Relaxed structures from a DFT study of these cases:
- interstitial Si in Rh2Si (Pnma)
- Rh vacancy in Rh2Si (Pnma)
- Rh on Si's site in Rh2Si (Pnma)
- Si on Rh's site in Rh2Si (Pnma)
- interstitial Rh in Rh2Si (Pnma)
- Si vacancy in Rh2Si (Pnma)

They can include metastable forms and reference structures, such as a clean host or a free molecule. Learned potentials proposed many of the starting structures, and made any amorphous part.

A periodic cell (Rh129Si63), relaxed in r2SCAN:
192
Lattice="0 0 -14.7212 -10.9203 -7.8517 -7.3606 -10.9203 7.8517 7.3606" pbc="T T T"
Rh -11.05 -6.848 -20.637
Si -12.428 -4.902 -19.177
Si -6.951 -4.906 -19.176
Rh -10.051 -4.9 -18.912
Rh -11.781 -6.862 -17.88
Rh -13.513 -4.907 -16.963
Rh -8.033 -4.899 -16.961
Rh -10.773 -4.905 -16.157
Si -12.153 -6.867 -15.51
Si -17.671 -2.944 -15.514
Si -12.145 -2.944 -15.507
Si -6.668 -2.944 -15.503
Rh -14.517 -2.944 -15.241
Rh -9.045 -2.944 -15.236
Rh -12.791 -4.907 -14.216
Rh -7.317 -4.903 -14.202
Rh -18.291 -0.992 -14.209
Rh -12.791 -0.982 -14.216
Rh -7.317 -0.986 -14.202
Rh -1.841 -0.966 -14.164
Si -9.691 -4.905 -13.939
Si -15.167 -0.989 -13.943
Si -9.691 -0.983 -13.939
Si -4.228 -0.969 -13.927
Rh -11.063 -6.871 -13.298
Rh -16.542 -2.944 -13.296
Rh -11.066 -2.944 -13.292
Rh -5.589 -2.944 -13.285
Rh -16.531 0.967 -13.278
Rh -11.063 0.982 -13.298
Rh -5.601 0.98 -13.279
Rh -13.803 -2.944 -12.489
Rh -8.339 -2.944 -12.486
Rh -19.245 0.994 -12.475
Rh -13.801 0.963 -12.499
Rh -8.334 0.98 -12.481
Rh -2.864 0.985 -12.475
Si -12.443 2.923 -11.856
Si -12.437 -4.886 -11.836
Si -6.975 -4.909 -11.822
Si -17.895 -0.978 -11.827
Si -12.437 -1.002 -11.836
Si -6.975 -0.979 -11.822
Si -1.509 -0.975 -11.796
Si -6.975 2.945 -11.819
Rh -10.061 -4.905 -11.562
Rh -15.52 -0.984 -11.559
Rh -10.061 -0.984 -11.562
Rh -4.599 -0.981 -11.555
Rh -15.493 2.941 -11.553
Rh -10.06 2.94 -11.577
Rh -4.602 2.948 -11.555
Rh -11.816 -6.849 -10.556
Rh -11.816 0.961 -10.556
Rh -17.256 -2.944 -10.525
Rh -11.785 -2.944 -10.53
Rh -6.334 -2.944 -10.533
Rh -17.232 0.983 -10.52
Rh -6.33 0.983 -10.523
Si -14.883 -2.944 -10.259
Si -9.409 -2.944 -10.261
Si -20.324 0.995 -10.251
Si -14.851 0.984 -10.259
Si -9.421 0.972 -10.264
Si -3.957 0.986 -10.266
Rh -13.513 -4.894 -9.599
Rh -8.051 -4.906 -9.605
Rh -18.96 -0.972 -9.597
Rh -13.513 -0.995 -9.599
Rh -8.051 -0.983 -9.605
Rh -2.592 -0.978 -9.601
Rh -13.473 2.969 -9.604
Rh -8.058 2.951 -9.602
Rh -10.754 2.765 -8.852
Rh -10.777 -4.897 -8.801
Rh -16.236 -0.978 -8.801
Rh -10.777 -0.992 -8.801
Rh -5.325 -0.98 -8.81
Rh -16.224 2.947 -8.793
Rh -5.335 2.957 -8.795
Rh -11.971 4.907 -8.212
Si -12.154 -6.825 -8.14
Si -17.579 -2.944 -8.136
Si -12.149 -2.944 -8.147
Si -6.668 -2.944 -8.14
Si -12.154 0.937 -8.14
Si -17.592 0.986 -8.14
Si -6.668 0.989 -8.135
Rh -14.527 -2.944 -7.871
Rh -9.04 -2.944 -7.874
Rh -9.024 0.943 -7.868
Rh -19.964 0.987 -7.877
Rh -14.508 0.984 -7.876
Rh -3.612 0.988 -7.885
Rh -9.178 4.907 -7.873
Rh -14.504 4.907 -7.813
Rh -1.882 -0.977 -6.861
Rh -12.786 -4.894 -6.837
Rh -7.304 -4.902 -6.837
Rh -18.238 -0.982 -6.842
Rh -12.786 -0.995 -6.837
Rh -7.304 -0.987 -6.837
Rh -12.762 2.929 -6.803
Rh -7.371 2.955 -6.848
Si -9.683 -4.894 -6.572
Si -15.159 -0.975 -6.575
Si -9.683 -0.995 -6.572
Si -4.254 -0.974 -6.584
Si -15.148 2.932 -6.566
Si -9.764 2.94 -6.6
Si -4.247 2.952 -6.583
Si -9.764 6.875 -6.6
Rh -16.519 -2.944 -5.912
Rh -11.056 -2.944 -5.919
Rh -5.591 -2.944 -5.906
Rh -16.521 0.983 -5.918
Rh -11.05 0.959 -5.916
Rh -5.611 0.996 -5.918
Rh -11.072 4.907 -5.786
Rh -13.794 -2.944 -5.112
Rh -8.316 -2.944 -5.108
Rh -19.254 0.983 -5.12
Rh -13.784 0.978 -5.114
Rh -8.325 0.969 -5.114
Rh -2.881 1 -5.138
Rh -13.786 4.907 -5.097
Rh -8.34 4.907 -5.12
Si -17.895 -0.982 -4.458
Si -12.428 -0.987 -4.456
Si -6.951 -0.983 -4.454
Si -1.523 -0.96 -4.496
Si -6.975 2.941 -4.467
Si -12.429 2.938 -4.435
Rh -15.522 -0.985 -4.194
Rh -10.051 -0.988 -4.19
Rh -4.573 -0.978 -4.192
Rh -15.519 2.944 -4.195
Rh -10.04 2.926 -4.184
Rh -4.6 2.947 -4.198
Rh -10.04 6.888 -4.184
Rh -17.258 -2.944 -3.161
Rh -11.787 -2.944 -3.16
Rh -6.289 -2.944 -3.157
Rh -17.25 0.98 -3.162
Rh -11.781 0.974 -3.159
Rh -6.312 0.98 -3.159
Rh -11.769 4.907 -3.139
Si -14.884 -2.944 -2.896
Si -9.412 -2.944 -2.892
Si -20.342 0.991 -2.903
Si -14.877 0.977 -2.905
Si -9.404 0.968 -2.89
Si -3.93 0.979 -2.898
Si -14.887 4.907 -2.896
Si -9.393 4.907 -2.904
Rh -18.978 -0.988 -2.241
Rh -13.513 -0.982 -2.242
Rh -8.033 -0.99 -2.24
Rh -2.553 -1.006 -2.244
Rh -13.512 2.941 -2.241
Rh -8.04 2.935 -2.236
Rh -16.255 -0.994 -1.435
Rh -10.773 -0.984 -1.436
Rh -5.304 -0.984 -1.432
Rh -16.246 2.943 -1.449
Rh -10.775 2.941 -1.434
Rh -5.315 2.941 -1.441
Rh -10.775 6.874 -1.434
Si -17.588 0.974 -0.774
Si -12.153 0.978 -0.789
Si -6.671 0.977 -0.78
Si -12.159 4.907 -0.777
Rh -19.944 1.02 -0.507
Rh -14.533 0.975 -0.524
Rh -9.044 0.976 -0.517
Rh -3.587 0.979 -0.515
Rh -14.534 4.907 -0.528
Rh -9.033 4.907 -0.533
Rh -12.802 2.94 0.5
Rh -7.317 2.945 0.519
Si -15.175 2.937 0.777
Si -9.688 2.944 0.768
Si -4.239 2.938 0.786
Si -9.688 6.871 0.768
Rh -11.05 4.907 1.402
Rh -13.821 4.907 2.194
Rh -8.331 4.907 2.239
Rh -10.06 6.874 3.144
Rh -11.811 4.907 4.055
Si -14.822 4.907 4.48
Si -9.439 4.907 4.453
Rh -10.754 7.05 5.869
